Relaxed point defects in Ga3O3N (Ima2)

Each is one defect in a periodic cell, named by the atoms that it adds and removes. Nearby atoms may have rearranged, and its site needn't be the most stable one. Unless it was free, the lattice is the bulk crystal's, which may come from another functional.

O in place of one Ga atom (Ga35N12O37, charge -3), loosely relaxed in r2SCAN:
84
Lattice="0 8.252 -5.9083 8.8398 4.126 -2.9541 -2.9466 -4.126 -8.8624" pbc="T T T"
Ga 5.86 8.235 -14.873
O 5.927 6.229 -14.78
Ga 4.453 5.051 -14.684
O 2.9 6.168 -14.727
O 4.381 8.373 -13.381
Ga -1.519 2.104 -13.265
Ga 4.418 2.098 -13.293
Ga 1.453 6.144 -13.321
N -1.509 4.048 -13.173
N 1.469 4.225 -13.164
N 4.413 4.002 -13.129
O -0.115 2.132 -11.935
Ga -0.022 4.121 -11.943
Ga 2.928 4.124 -11.898
O 5.783 6.162 -11.942
O 5.772 2.06 -11.803
Ga 5.909 4.216 -11.843
O 0.055 6.166 -11.811
O 2.832 6.169 -11.81
Ga 4.372 7.298 -11.797
Ga 7.346 9.326 -11.829
O 2.959 2.099 -11.743
Ga 1.358 1.026 -11.541
O -1.527 4.117 -10.459
O 4.385 4.039 -10.385
O 1.438 4.285 -10.411
Ga 1.448 6.231 -10.373
Ga 4.388 2.033 -10.336
N 7.46 8.239 -10.309
N 1.509 -0.307 -10.238
N 4.391 0.097 -10.218
N -1.492 0.162 -10.203
N 4.402 8.348 -10.243
Ga -1.424 2.158 -10.039
O 0.469 1.808 -9.57
Ga 5.924 8.054 -9.131
Ga -0.015 -0.042 -8.973
Ga 2.917 0.007 -8.969
Ga 2.944 8.241 -8.97
O 0.073 -2.109 -8.868
O 0.069 6.253 -8.851
O 5.886 10.171 -8.915
Ga -1.51 -3.155 -8.794
O 3.021 2.042 -8.821
O 5.796 2.044 -8.839
Ga 4.387 5.085 -8.77
O 2.85 6.224 -8.842
Ga 7.339 11.403 -8.795
Ga 1.294 3.202 -8.74
O 5.856 6.219 -8.722
O -0.76 3.059 -8.164
O -1.46 -0.12 -7.558
O 1.471 -0.099 -7.458
Ga 7.366 6.114 -7.517
O 7.371 8.133 -7.481
O 1.444 8.156 -7.459
O 4.382 8.303 -7.463
Ga 4.372 2.125 -7.419
Ga 1.458 6.163 -7.374
Ga 4.484 10.219 -7.408
N 7.358 4.203 -7.263
N 4.405 4.041 -7.228
N 1.505 4.254 -7.207
Ga 0.024 4.061 -5.974
Ga 5.877 4.156 -5.996
Ga -1.491 -0.935 -5.907
O 3.019 2.089 -5.882
O 5.788 2.124 -5.908
Ga 2.96 4.15 -5.948
O 0.061 6.171 -5.884
O 2.867 6.187 -5.9
O 5.96 6.154 -5.86
Ga 1.464 0.975 -5.833
Ga 4.419 7.279 -5.831
O 0.052 2.152 -5.711
O 4.398 4.028 -4.461
O 1.483 4.235 -4.475
O 7.34 4.211 -4.504
Ga 4.414 2.042 -4.426
N 1.474 -0.108 -4.308
Ga 0.004 0.036 -3.065
O 2.987 2.005 -2.952
O -0.062 2.026 -2.89
Ga 1.465 3.195 -2.854

O in place of one Ga atom (Ga35N12O37, charge -2, atomic moments summing to 0.8 μB), loosely relaxed in r2SCAN:
84
Lattice="0 8.252 -5.9083 8.8398 4.126 -2.9541 -2.9466 -4.126 -8.8624" pbc="T T T"
Ga 5.884 8.236 -14.882
O 5.969 6.224 -14.806
Ga 4.459 5.077 -14.664
O 2.901 6.205 -14.744
O 4.394 8.389 -13.389
Ga -1.48 2.096 -13.289
Ga 1.463 6.151 -13.325
N -1.479 4.029 -13.176
N 4.422 3.977 -13.155
N 1.476 4.223 -13.177
O 5.703 6.117 -12.117
Ga 0.004 4.111 -11.932
Ga 2.954 4.128 -11.928
Ga 5.917 4.191 -11.863
O -0.081 2.106 -11.848
O 2.99 2.083 -11.783
O 5.8 2.053 -11.821
O 0.067 6.147 -11.803
O 2.842 6.171 -11.816
Ga 4.385 7.307 -11.786
Ga 7.364 9.315 -11.834
Ga 1.431 0.964 -11.702
O 7.387 6.949 -10.729
Ga 4.43 2.025 -10.374
O 4.404 4.03 -10.398
O -1.475 4.068 -10.419
O 1.495 4.265 -10.433
Ga 1.475 6.235 -10.383
N 7.371 8.193 -10.276
N 1.475 -0.161 -10.211
N -1.474 0.129 -10.209
N 4.414 0.094 -10.224
Ga -1.47 2.084 -10.191
N 4.438 8.351 -10.221
O 0.209 1.981 -9.184
Ga 2.937 0.004 -8.974
Ga 2.95 8.249 -8.968
O 0.084 -2.064 -8.863
Ga -0.024 0.058 -8.911
O 3.053 2.045 -8.863
O 0.082 6.248 -8.862
Ga 5.867 8.164 -8.923
O 5.851 10.235 -8.87
Ga -1.475 -3.151 -8.798
O 5.822 2.02 -8.845
Ga 1.509 3.183 -8.83
Ga 4.42 5.098 -8.792
O 2.86 6.218 -8.848
Ga 7.363 11.409 -8.802
O 5.827 6.28 -8.66
O -1.475 -0.114 -7.545
Ga 7.369 6.11 -7.529
O 1.469 8.149 -7.459
O 7.373 8.164 -7.466
O 1.491 -0.095 -7.449
Ga 4.415 2.112 -7.426
Ga 1.463 6.15 -7.402
O 4.392 8.362 -7.449
N 4.4 4.027 -7.254
N 1.454 4.224 -7.265
N 7.365 4.198 -7.275
Ga 0.03 4.044 -5.959
Ga 2.939 4.124 -6.002
Ga 5.884 4.152 -6.026
Ga -1.475 -0.945 -5.91
O 3.034 2.091 -5.896
O 5.807 2.122 -5.906
O 0.05 6.127 -5.918
O 5.959 6.14 -5.873
O 2.872 6.162 -5.907
Ga 1.475 0.975 -5.839
Ga 4.431 7.279 -5.846
O 0.068 2.155 -5.705
O 4.42 4.025 -4.489
O 1.508 4.238 -4.496
O 7.359 4.203 -4.516
Ga 7.371 6.212 -4.457
Ga 4.425 2.03 -4.445
N 1.489 -0.104 -4.309
Ga 0.009 0.029 -3.078
O 3.006 2.029 -2.953
O -0.062 2.022 -2.92
Ga 1.463 3.189 -2.863
Ga 4.417 2.08 -1.488

N in place of one O atom (Ga36N13O35, charge -1), loosely relaxed in r2SCAN:
84
Lattice="0 8.252 -5.9083 8.8398 4.126 -2.9541 -2.9466 -4.126 -8.8624" pbc="T T T"
Ga 5.895 8.247 -14.886
Ga 4.421 5.02 -14.789
O 2.877 6.221 -14.757
O 5.963 6.223 -14.762
O 4.424 8.356 -13.368
Ga 1.483 6.152 -13.33
N -1.471 4.027 -13.179
N 4.416 4.029 -13.174
N 1.471 4.235 -13.163
Ga -0.004 4.132 -11.929
Ga 2.951 4.128 -11.93
Ga 5.888 4.123 -11.942
Ga 1.471 0.947 -11.765
O -0.058 2.097 -11.813
O 3.007 2.087 -11.807
O 5.823 2.084 -11.808
O 0.066 6.176 -11.811
O 2.887 6.168 -11.803
O 5.958 6.154 -11.832
Ga 7.367 9.208 -11.787
Ga 4.436 7.305 -11.74
Ga -1.478 2.021 -10.383
Ga 4.414 2.026 -10.369
O -1.469 4.029 -10.448
O 4.407 4.012 -10.425
O 1.469 4.231 -10.413
Ga 1.476 6.232 -10.368
N 7.366 8.141 -10.285
N 1.472 -0.105 -10.221
N -1.474 0.099 -10.225
N 4.418 0.108 -10.212
N 4.448 8.353 -10.188
Ga -0.003 -0.004 -8.982
Ga 2.945 -0.009 -8.971
Ga 2.958 8.251 -8.964
O 0.06 -2.034 -8.856
O -0.065 2.027 -8.879
O 3.001 2.037 -8.85
O 5.83 2.044 -8.854
O 0.062 6.228 -8.871
O 2.868 6.206 -8.852
O 5.937 6.167 -8.917
Ga 5.954 8.255 -8.937
O 5.819 10.323 -8.875
Ga -1.475 -3.175 -8.815
Ga 1.455 3.182 -8.783
Ga 4.411 5.07 -8.812
Ga 7.367 11.435 -8.809
O 1.48 -0.108 -7.476
O -1.479 0.086 -7.489
N 7.365 8.137 -7.531
O 1.469 8.15 -7.473
Ga -1.474 2.098 -7.424
Ga 4.416 2.102 -7.415
Ga 1.46 6.151 -7.41
Ga 7.362 6.207 -7.425
O 4.362 8.36 -7.448
N 4.403 4.023 -7.263
N 7.363 4.267 -7.266
N 1.442 4.23 -7.233
O -0.05 2.041 -5.962
Ga -0.063 4.131 -5.982
Ga 2.933 4.125 -6.01
Ga 5.886 4.141 -6.026
Ga -1.473 -0.926 -5.851
Ga 1.477 0.946 -5.86
O 3.022 2.081 -5.899
O 5.831 2.1 -5.917
O 5.923 6.144 -5.87
O 0.074 6.198 -5.92
O 2.875 6.167 -5.902
Ga 4.412 7.305 -5.848
Ga 4.435 2.022 -4.458
O 4.424 4.022 -4.517
O 1.53 4.234 -4.499
O 7.362 4.231 -4.516
Ga 1.464 6.224 -4.461
Ga 7.362 6.233 -4.471
N 1.486 -0.099 -4.309
Ga 0.003 0.015 -3.072
O 3.019 2.038 -2.951
O -0.037 2.016 -2.917
Ga 1.48 3.171 -2.905
Ga 4.429 2.095 -1.507

N in place of one Ga atom (Ga35N13O36, charge +2), loosely relaxed in r2SCAN:
84
Lattice="0 8.252 -5.9083 8.8398 4.126 -2.9541 -2.9466 -4.126 -8.8624" pbc="T T T"
N 5.897 8.25 -16.095
O 6.025 6.075 -14.853
Ga 4.442 5.069 -14.731
O 2.895 6.231 -14.729
Ga 4.383 2.121 -13.306
N -1.767 4.14 -13.255
Ga 1.422 6.151 -13.264
O 4.287 8.358 -13.341
N 4.385 4.042 -13.165
N 1.344 4.218 -13.109
Ga 2.926 4.176 -11.929
Ga 5.885 4.205 -11.944
O -0.077 2.096 -11.842
O 5.774 2.121 -11.785
O 0.016 6.137 -11.778
O 2.832 6.177 -11.805
O 5.948 6.205 -11.831
Ga 4.385 7.321 -11.766
Ga 7.399 9.163 -11.791
Ga 1.511 0.942 -11.737
O 3.079 2.073 -11.721
Ga 0.057 4.114 -11.675
Ga -1.575 2.083 -10.39
O -1.327 4.002 -10.4
O 1.547 4.235 -10.366
O 4.403 4.185 -10.438
Ga 1.528 -2.021 -10.334
N 4.726 -0.035 -10.311
Ga 4.423 2.302 -10.267
Ga 1.487 6.249 -10.327
N 1.602 -0.088 -10.164
N -1.451 0.114 -10.217
N 7.369 8.158 -10.21
N 4.421 8.344 -10.196
Ga -1.473 -2.924 -9.085
Ga 7.38 11.167 -9.11
Ga 0.023 0.07 -8.982
Ga 5.888 8.201 -8.964
O -0.046 2.038 -8.853
O 3.067 1.996 -8.895
O 5.78 2.153 -8.943
Ga 2.967 8.255 -8.949
O 0.081 -2 -8.845
Ga 1.496 3.141 -8.78
Ga 4.424 5.114 -8.757
O 0.08 6.227 -8.807
O 2.884 6.242 -8.795
O 5.965 6.212 -8.841
O 5.832 10.257 -8.837
Ga 2.898 0.004 -8.72
O -1.493 0.118 -7.493
O 7.366 8.127 -7.47
O 1.401 -0.106 -7.419
Ga 4.553 2.029 -7.424
Ga -1.474 2.099 -7.423
Ga 1.499 6.122 -7.391
Ga 7.354 6.149 -7.399
O 1.466 8.162 -7.439
O 4.419 8.354 -7.419
N 4.416 3.99 -7.261
N 1.485 4.203 -7.253
N 7.354 4.234 -7.248
Ga 0.008 4.041 -6.031
Ga 2.955 4.043 -6.033
Ga 5.874 4.124 -6.023
Ga -1.507 -0.92 -5.863
O -0.081 2.059 -5.892
O 3.023 2.064 -5.893
O 5.86 2.074 -5.88
O 0.123 6.125 -5.873
O 5.922 6.158 -5.856
Ga 1.472 0.962 -5.812
O 2.807 6.174 -5.811
Ga 4.379 7.297 -5.808
Ga 4.398 2.002 -4.468
O 4.436 4.009 -4.482
O 1.498 4.06 -4.534
O 7.369 4.219 -4.5
Ga 1.49 5.949 -4.364
N 1.484 -0.091 -4.276
Ga -0.009 -0.005 -3.086
O -0.076 2.019 -2.889
O 3.039 2.032 -2.882
Ga 1.478 3.138 -2.869

N in place of one Ga atom (Ga35N13O36, charge -2), loosely relaxed in r2SCAN:
84
Lattice="0 8.252 -5.9083 8.8398 4.126 -2.9541 -2.9466 -4.126 -8.8624" pbc="T T T"
N 5.877 8.191 -15.403
O 6.034 5.796 -14.818
O 2.891 6.204 -14.756
Ga 4.388 5.011 -14.723
Ga 4.387 2.102 -13.297
Ga 1.439 6.159 -13.302
O 4.182 8.4 -13.264
N -1.763 4.038 -13.178
N 4.347 4.02 -13.148
N 1.334 4.23 -13.137
Ga 5.879 4.161 -11.955
Ga 2.867 4.107 -11.897
Ga -0.196 4.17 -11.902
O 5.932 6.191 -11.853
O -0.1 2.084 -11.85
O 3.012 2.068 -11.795
O 5.827 2.144 -11.841
O 0.011 6.168 -11.786
O 2.827 6.159 -11.815
Ga 4.364 7.307 -11.766
Ga 7.392 9.18 -11.765
Ga 1.463 0.962 -11.746
O 4.389 4.102 -10.458
Ga 1.489 -2.018 -10.36
Ga -1.567 2.059 -10.424
O 1.528 4.236 -10.403
Ga 1.453 6.216 -10.35
Ga 4.516 2.099 -10.317
O -1.252 3.969 -10.315
N 1.602 -0.093 -10.193
N -1.418 0.111 -10.177
N 4.709 0.118 -10.22
N 7.349 8.132 -10.218
N 4.405 8.342 -10.204
Ga 3.131 -0.032 -8.954
Ga 0.075 0.05 -8.966
Ga 5.878 8.225 -8.975
Ga 2.936 8.26 -8.955
O 0.084 -2.031 -8.872
O 3.06 2.027 -8.893
O 5.763 2.37 -8.89
O 5.94 6.196 -8.858
O 5.808 10.26 -8.861
Ga -1.497 -3.12 -8.83
O -0.017 2.012 -8.818
Ga 1.501 3.151 -8.823
Ga 4.405 5.052 -8.792
O 0.066 6.237 -8.836
O 2.876 6.229 -8.836
Ga 7.37 11.396 -8.839
O -1.488 0.142 -7.481
Ga 4.51 2.064 -7.452
O 7.314 8.117 -7.49
O 1.46 8.172 -7.474
O 1.395 -0.122 -7.444
Ga -1.467 2.094 -7.442
Ga 1.479 6.146 -7.399
Ga 7.345 6.16 -7.408
O 4.406 8.353 -7.448
N 1.466 4.218 -7.287
N 4.389 4.021 -7.223
N 7.366 4.258 -7.234
Ga 0.001 4.083 -6.045
Ga 2.918 4.09 -6.01
Ga 5.875 4.133 -6.009
Ga -1.481 -0.875 -5.857
Ga 1.478 0.95 -5.856
O -0.076 2.078 -5.893
O 2.988 2.106 -5.856
O 5.842 2.071 -5.907
O 0.05 6.113 -5.924
O 2.831 6.182 -5.893
O 5.922 6.179 -5.882
Ga 4.366 7.3 -5.827
O 1.502 4.147 -4.565
Ga 4.403 2.015 -4.465
O 4.434 4.014 -4.488
O 7.356 4.24 -4.53
Ga 1.372 6.17 -4.419
N 1.468 -0.101 -4.305
Ga 0.002 0.024 -3.056
O 3.012 2.049 -2.921
O -0.074 2.072 -2.928
Ga 1.47 3.214 -2.885

N in place of one Ga atom (Ga35N13O36, charge +1, atomic moments summing to 0.8 μB), loosely relaxed in r2SCAN:
84
Lattice="0 8.252 -5.9083 8.8398 4.126 -2.9541 -2.9466 -4.126 -8.8624" pbc="T T T"
N 5.9 8.266 -15.712
O 6.009 6.046 -14.835
Ga 4.435 5.046 -14.723
O 2.899 6.215 -14.744
Ga 4.393 2.106 -13.312
Ga 1.433 6.156 -13.287
O 4.274 8.367 -13.314
N 4.377 4.023 -13.157
N -1.772 4.09 -13.218
N 1.339 4.222 -13.128
O -0.091 2.096 -11.853
Ga 2.903 4.15 -11.923
Ga 5.885 4.181 -11.941
O 5.786 2.106 -11.788
Ga -0.055 4.141 -11.774
O 0.012 6.152 -11.798
O 2.838 6.164 -11.81
O 5.941 6.189 -11.823
Ga 4.384 7.316 -11.762
Ga 7.396 9.176 -11.775
Ga 1.487 0.95 -11.746
O 3.062 2.062 -11.738
Ga -1.567 2.08 -10.386
O -1.328 3.996 -10.367
O 4.402 4.139 -10.437
O 1.514 4.229 -10.401
Ga 1.516 -2.025 -10.349
N 4.737 0.031 -10.268
Ga 4.437 2.225 -10.289
Ga 1.474 6.231 -10.345
N 1.6 -0.095 -10.183
N -1.446 0.117 -10.212
N 7.375 8.147 -10.212
N 4.431 8.353 -10.196
Ga -1.492 -3.055 -8.969
Ga 0.036 0.047 -8.98
Ga 5.903 8.224 -8.968
Ga 2.964 8.256 -8.962
Ga 7.402 11.307 -8.971
O 0.06 -2.03 -8.855
O -0.04 2.024 -8.853
O 3.063 2.004 -8.899
O 5.786 2.178 -8.921
Ga 2.985 -0.014 -8.809
Ga 1.491 3.147 -8.807
Ga 4.428 5.097 -8.774
O 0.079 6.228 -8.828
O 2.889 6.233 -8.819
O 5.966 6.212 -8.847
O 5.861 10.284 -8.839
O -1.486 0.119 -7.489
O 7.366 8.124 -7.473
O 1.475 8.153 -7.468
O 1.425 -0.112 -7.448
Ga 4.53 2.036 -7.421
Ga -1.468 2.097 -7.428
Ga 1.491 6.129 -7.409
Ga 7.362 6.151 -7.406
O 4.428 8.355 -7.435
N 4.417 3.998 -7.258
N 1.485 4.208 -7.269
N 7.363 4.242 -7.249
Ga 0.013 4.059 -6.034
Ga 2.95 4.062 -6.031
Ga 5.883 4.125 -6.022
Ga -1.5 -0.907 -5.861
O -0.069 2.062 -5.899
O 3.021 2.08 -5.889
O 5.858 2.082 -5.888
O 0.112 6.137 -5.883
O 5.925 6.164 -5.87
Ga 1.485 0.954 -5.839
O 2.813 6.179 -5.835
Ga 4.383 7.298 -5.824
Ga 4.419 2.015 -4.469
O 4.432 4.02 -4.493
O 1.493 4.1 -4.536
O 7.37 4.228 -4.514
Ga 1.46 6.021 -4.388
N 1.486 -0.101 -4.297
Ga 0.001 -0.001 -3.085
O -0.069 2.029 -2.907
O 3.044 2.039 -2.907
Ga 1.482 3.15 -2.871

N in place of one Ga atom (Ga35N13O36, charge -1, atomic moments summing to 0.8 μB), loosely relaxed in r2SCAN:
84
Lattice="0 8.252 -5.9083 8.8398 4.126 -2.9541 -2.9466 -4.126 -8.8624" pbc="T T T"
N 5.882 8.241 -15.431
O 6.013 5.895 -14.825
O 2.886 6.196 -14.75
Ga 4.404 5.018 -14.721
Ga 4.387 2.102 -13.299
Ga 1.431 6.157 -13.303
O 4.193 8.398 -13.266
N -1.765 4.034 -13.194
N 4.351 4.018 -13.152
N 1.332 4.229 -13.134
O -0.101 2.084 -11.857
Ga 2.872 4.112 -11.903
Ga -0.179 4.167 -11.884
Ga 5.872 4.164 -11.947
O 3.024 2.062 -11.769
O 5.812 2.133 -11.824
O 0.004 6.172 -11.792
O 2.829 6.156 -11.813
O 5.927 6.189 -11.838
Ga 4.364 7.313 -11.759
Ga 7.392 9.177 -11.767
Ga 1.462 0.957 -11.743
O 4.387 4.1 -10.451
Ga 1.493 -2.02 -10.356
Ga -1.567 2.065 -10.413
O 1.515 4.236 -10.407
Ga 1.455 6.218 -10.354
Ga 4.481 2.112 -10.315
O -1.269 3.972 -10.322
N 1.591 -0.098 -10.192
N -1.435 0.115 -10.188
N 4.692 0.093 -10.235
N 7.356 8.134 -10.215
N 4.416 8.354 -10.197
Ga 0.057 0.045 -8.969
Ga 5.889 8.231 -8.97
Ga 2.944 8.257 -8.961
Ga -1.514 -3.128 -8.86
O 0.052 -2.041 -8.866
Ga 3.096 -0.036 -8.923
O 3.055 2.022 -8.897
O 5.76 2.333 -8.9
O 5.946 6.2 -8.857
Ga 7.398 11.393 -8.858
O -0.025 2.015 -8.831
Ga 1.495 3.15 -8.825
Ga 4.414 5.056 -8.791
O 0.069 6.234 -8.837
O 2.884 6.227 -8.834
O 5.849 10.286 -8.849
O 1.406 -0.121 -7.451
O -1.487 0.137 -7.484
O 7.331 8.116 -7.487
O 1.465 8.159 -7.478
Ga -1.469 2.095 -7.442
Ga 4.506 2.061 -7.445
Ga 1.482 6.135 -7.41
Ga 7.35 6.157 -7.41
O 4.412 8.355 -7.446
N 1.473 4.212 -7.288
N 4.394 4.021 -7.228
N 7.365 4.256 -7.233
Ga 0.008 4.078 -6.044
Ga 2.922 4.09 -6.015
Ga 5.876 4.13 -6.011
Ga -1.495 -0.877 -5.856
Ga 1.481 0.949 -5.857
O -0.074 2.074 -5.897
O 2.993 2.106 -5.862
O 5.846 2.078 -5.9
O 0.061 6.114 -5.926
O 2.82 6.185 -5.873
O 5.919 6.174 -5.876
Ga 4.37 7.304 -5.824
O 1.488 4.151 -4.554
Ga 4.412 2.022 -4.466
O 4.43 4.019 -4.49
O 7.361 4.233 -4.517
Ga 1.395 6.147 -4.421
N 1.475 -0.103 -4.308
Ga 0.006 0.017 -3.066
O 3.021 2.05 -2.92
O -0.074 2.059 -2.922
Ga 1.471 3.201 -2.882

Ga in place of one O atom (Ga37N12O35, charge +1), loosely relaxed in r2SCAN:
84
Lattice="0 8.252 -5.9083 8.8398 4.126 -2.9541 -2.9466 -4.126 -8.8624" pbc="T T T"
Ga 5.884 8.218 -14.865
Ga 3.198 6.119 -14.83
O 6.165 6.195 -14.772
Ga 4.89 4.761 -14.735
O 4.4 8.345 -13.36
Ga 1.278 6.252 -13.31
N -1.477 4.032 -13.173
N 1.5 4.302 -13.224
N 4.501 3.906 -13.123
Ga 2.978 4.155 -11.973
Ga 0.007 4.139 -11.942
Ga 5.907 4.096 -11.87
Ga 1.474 0.978 -11.817
O 5.795 2.014 -11.752
O -0.004 2.137 -11.836
O 3.012 2.081 -11.798
O 0.039 6.184 -11.826
O 2.893 6.179 -11.844
O 5.96 6.16 -11.818
Ga 7.37 9.212 -11.765
Ga 4.437 7.303 -11.738
O 1.471 4.25 -10.463
Ga 4.403 2.021 -10.357
Ga -1.416 2.052 -10.365
O 4.407 4.024 -10.411
O -1.463 4.056 -10.428
Ga 1.491 6.223 -10.38
Ga 7.328 6.255 -10.372
N 1.366 -0.039 -10.257
N -1.509 0.111 -10.239
N 7.357 8.174 -10.218
N 4.43 8.357 -10.193
N 4.331 0.03 -10.134
Ga -0.08 0.049 -8.962
Ga 2.745 0.242 -8.96
Ga 2.943 8.216 -8.997
O -0.069 -1.994 -8.889
O 5.797 2.012 -8.863
O -0.089 2.074 -8.871
O 2.984 2.109 -8.86
O 0.081 6.205 -8.868
O 2.885 6.212 -8.857
O 5.948 6.216 -8.854
Ga 5.905 8.269 -8.943
Ga -1.523 -3.215 -8.816
Ga 1.432 3.238 -8.83
Ga 4.419 5.073 -8.806
O 5.801 10.292 -8.772
Ga 7.368 11.396 -8.775
O 1.363 0.01 -7.474
O -1.518 0.103 -7.47
O 7.518 7.995 -7.534
O 1.492 8.135 -7.484
Ga 4.441 2.099 -7.399
Ga 7.386 6.084 -7.45
Ga 1.471 6.152 -7.412
O 4.457 8.42 -7.431
N 4.427 4.018 -7.267
N 1.478 4.238 -7.266
N 7.363 4.191 -7.255
O -0.07 2.055 -5.952
Ga 0.011 4.097 -6.042
Ga 2.955 4.119 -6.029
Ga 5.888 4.127 -6.012
Ga -1.519 -0.961 -5.854
O 3.023 2.086 -5.909
O 5.828 2.086 -5.896
O 5.973 6.148 -5.893
O 0.076 6.161 -5.89
O 2.909 6.163 -5.91
Ga 4.452 7.299 -5.86
Ga 1.465 0.982 -5.832
Ga 4.43 2.012 -4.481
O 4.438 4.004 -4.521
O 1.508 4.213 -4.518
O 7.373 4.185 -4.494
Ga 1.533 6.235 -4.475
Ga 7.38 6.149 -4.427
N 1.475 -0.115 -4.326
Ga 0.009 -0.03 -3.069
O 2.966 2.021 -3.002
O -0.046 1.997 -2.939
Ga 1.471 3.161 -2.908
Ga 4.169 2.183 -1.572

Ga in place of one O atom (Ga37N12O35, charge +3), loosely relaxed in r2SCAN:
84
Lattice="0 8.252 -5.9083 8.8398 4.126 -2.9541 -2.9466 -4.126 -8.8624" pbc="T T T"
Ga 5.508 4.448 -14.854
Ga 5.88 8.271 -14.897
O 6.036 6.256 -14.781
Ga 3.257 5.507 -14.066
Ga -1.446 2.161 -13.353
O 4.39 8.363 -13.393
N 4.388 4.118 -13.285
N -1.462 4.08 -13.188
N 1.52 4.353 -13.225
Ga 1.075 6.289 -13.239
O 5.753 2.139 -11.854
Ga -0.032 4.14 -11.897
Ga 5.859 4.163 -11.893
O 2.9 6.167 -11.894
Ga 1.472 0.943 -11.786
O -0.025 2.132 -11.832
O 2.985 2.131 -11.832
Ga 2.882 4.107 -11.799
O 5.96 6.159 -11.845
Ga 4.445 7.331 -11.764
Ga 7.362 9.227 -11.774
O -0.028 6.183 -11.74
O 4.38 4.047 -10.47
Ga 4.399 2.021 -10.374
Ga -1.45 2.1 -10.374
O -1.486 4.064 -10.44
O 1.437 4.256 -10.43
Ga 7.354 6.239 -10.389
N -1.573 0.126 -10.319
Ga 1.445 6.251 -10.333
N 7.363 8.156 -10.251
N 1.449 -0.124 -10.216
N 4.382 0.092 -10.21
N 4.434 8.347 -10.22
Ga -0.061 0.04 -9.029
Ga 2.905 0.078 -8.958
Ga 2.967 8.214 -8.994
Ga 5.91 8.257 -8.987
O -0.028 -1.993 -8.904
O -0.083 2.036 -8.897
O 2.982 2.058 -8.875
O 5.786 2.052 -8.892
O 0.065 6.226 -8.851
O 2.866 6.217 -8.864
O 5.949 6.215 -8.891
Ga -1.558 -3.166 -8.845
Ga 1.449 3.186 -8.788
Ga 4.411 5.099 -8.824
O 5.836 10.278 -8.844
Ga 7.372 11.401 -8.796
O 1.427 -0.086 -7.483
O -1.499 0.095 -7.51
Ga 7.343 6.125 -7.477
O 7.422 8.084 -7.511
O 1.463 8.17 -7.49
Ga 4.413 2.113 -7.428
Ga 1.447 6.163 -7.412
O 4.453 8.375 -7.442
N 4.446 4.032 -7.301
N 7.367 4.245 -7.252
N 1.487 4.239 -7.245
Ga -0.009 4.111 -6.068
Ga 2.994 4.136 -6.076
O -0.074 2.072 -5.95
Ga 5.894 4.131 -6.022
O 3.008 2.115 -5.9
O 5.822 2.102 -5.924
O 0.084 6.165 -5.9
O 2.882 6.152 -5.891
O 5.945 6.17 -5.893
Ga 4.403 7.286 -5.867
Ga -1.568 -0.905 -5.844
Ga 1.471 0.983 -5.847
Ga 4.457 2.007 -4.497
O 4.38 4.02 -4.528
O 7.361 4.231 -4.51
Ga 7.301 6.21 -4.462
O 1.303 4.235 -4.366
N 1.473 -0.083 -4.312
Ga -0.009 -0.007 -3.061
O 3.099 1.971 -2.956
O -0.07 2.147 -2.939
Ga 1.654 3.032 -2.871
Ga 4.425 2.091 -1.533

Ga in place of one O atom (Ga37N12O35, charge -1), loosely relaxed in r2SCAN:
84
Lattice="0 8.252 -5.9083 8.8398 4.126 -2.9541 -2.9466 -4.126 -8.8624" pbc="T T T"
Ga 5.922 8.304 -14.884
O 2.81 6.351 -14.638
O 6.047 6.374 -14.649
Ga 4.435 5.366 -14.429
O 4.426 8.363 -13.356
Ga 1.434 6.174 -13.297
N -1.457 4.049 -13.186
N 1.482 4.249 -13.155
N 4.413 4.072 -13.072
Ga 0.004 4.133 -11.93
Ga 2.924 4.115 -11.881
Ga 5.915 4.096 -11.913
O 5.956 6.169 -11.853
Ga 1.473 0.948 -11.787
O -0.029 2.128 -11.806
O 3.006 2.078 -11.832
O 5.813 2.075 -11.829
O 0.074 6.174 -11.801
O 2.876 6.172 -11.776
Ga 4.416 7.298 -11.757
Ga 7.379 9.213 -11.75
Ga 4.405 2 -10.401
Ga -1.414 2.054 -10.373
O 4.362 3.955 -10.404
O -1.41 4.087 -10.414
O 1.482 4.231 -10.409
Ga 1.475 6.229 -10.335
N 7.368 8.087 -10.258
N 1.465 -0.099 -10.243
N -1.483 0.12 -10.235
N 4.417 0.1 -10.201
N 4.365 8.35 -10.225
O 5.887 5.983 -9.073
Ga 5.778 8.03 -9.06
Ga -0.006 -0.03 -9.01
Ga 2.914 0.033 -8.974
O -0.054 2.028 -8.905
O 5.818 2.038 -8.851
Ga 2.904 8.289 -8.933
O 5.815 10.359 -8.881
Ga -1.473 -3.17 -8.831
O 0.041 -2.014 -8.843
O 3.006 2.027 -8.846
Ga 1.48 3.159 -8.821
Ga 4.333 4.989 -8.818
O 0.066 6.223 -8.843
O 2.855 6.199 -8.84
Ga 7.37 11.453 -8.817
Ga 7.35 6.003 -7.639
O 1.459 -0.092 -7.483
O -1.49 0.025 -7.523
Ga -1.476 2.037 -7.495
O 1.414 8.166 -7.481
Ga 4.416 2.09 -7.387
Ga 1.452 6.159 -7.39
Ga 7.357 8.349 -7.418
O 4.168 8.399 -7.404
N 1.522 4.216 -7.285
N 7.362 4.171 -7.27
N 4.42 4.006 -7.244
O -0.024 1.874 -6.107
Ga 0.112 3.917 -6.104
Ga 2.98 4.15 -5.982
Ga 5.897 4.138 -6
Ga -1.479 -0.978 -5.877
Ga 1.535 0.885 -5.87
O 3.031 2.073 -5.886
O 5.837 2.084 -5.893
O 0.09 6.237 -5.929
O 2.881 6.18 -5.918
O 5.935 6.17 -5.906
Ga 4.41 7.334 -5.849
O 4.479 4.033 -4.529
O 1.713 4.278 -4.466
O 7.363 4.254 -4.539
Ga 1.458 6.238 -4.472
Ga 7.359 6.283 -4.522
Ga 4.447 2.033 -4.435
N 1.468 -0.104 -4.295
Ga -0.006 0.022 -3.051
O 3.013 2.054 -2.965
O -0.051 2.044 -2.948
Ga 1.481 3.199 -2.918
Ga 4.449 2.092 -1.512
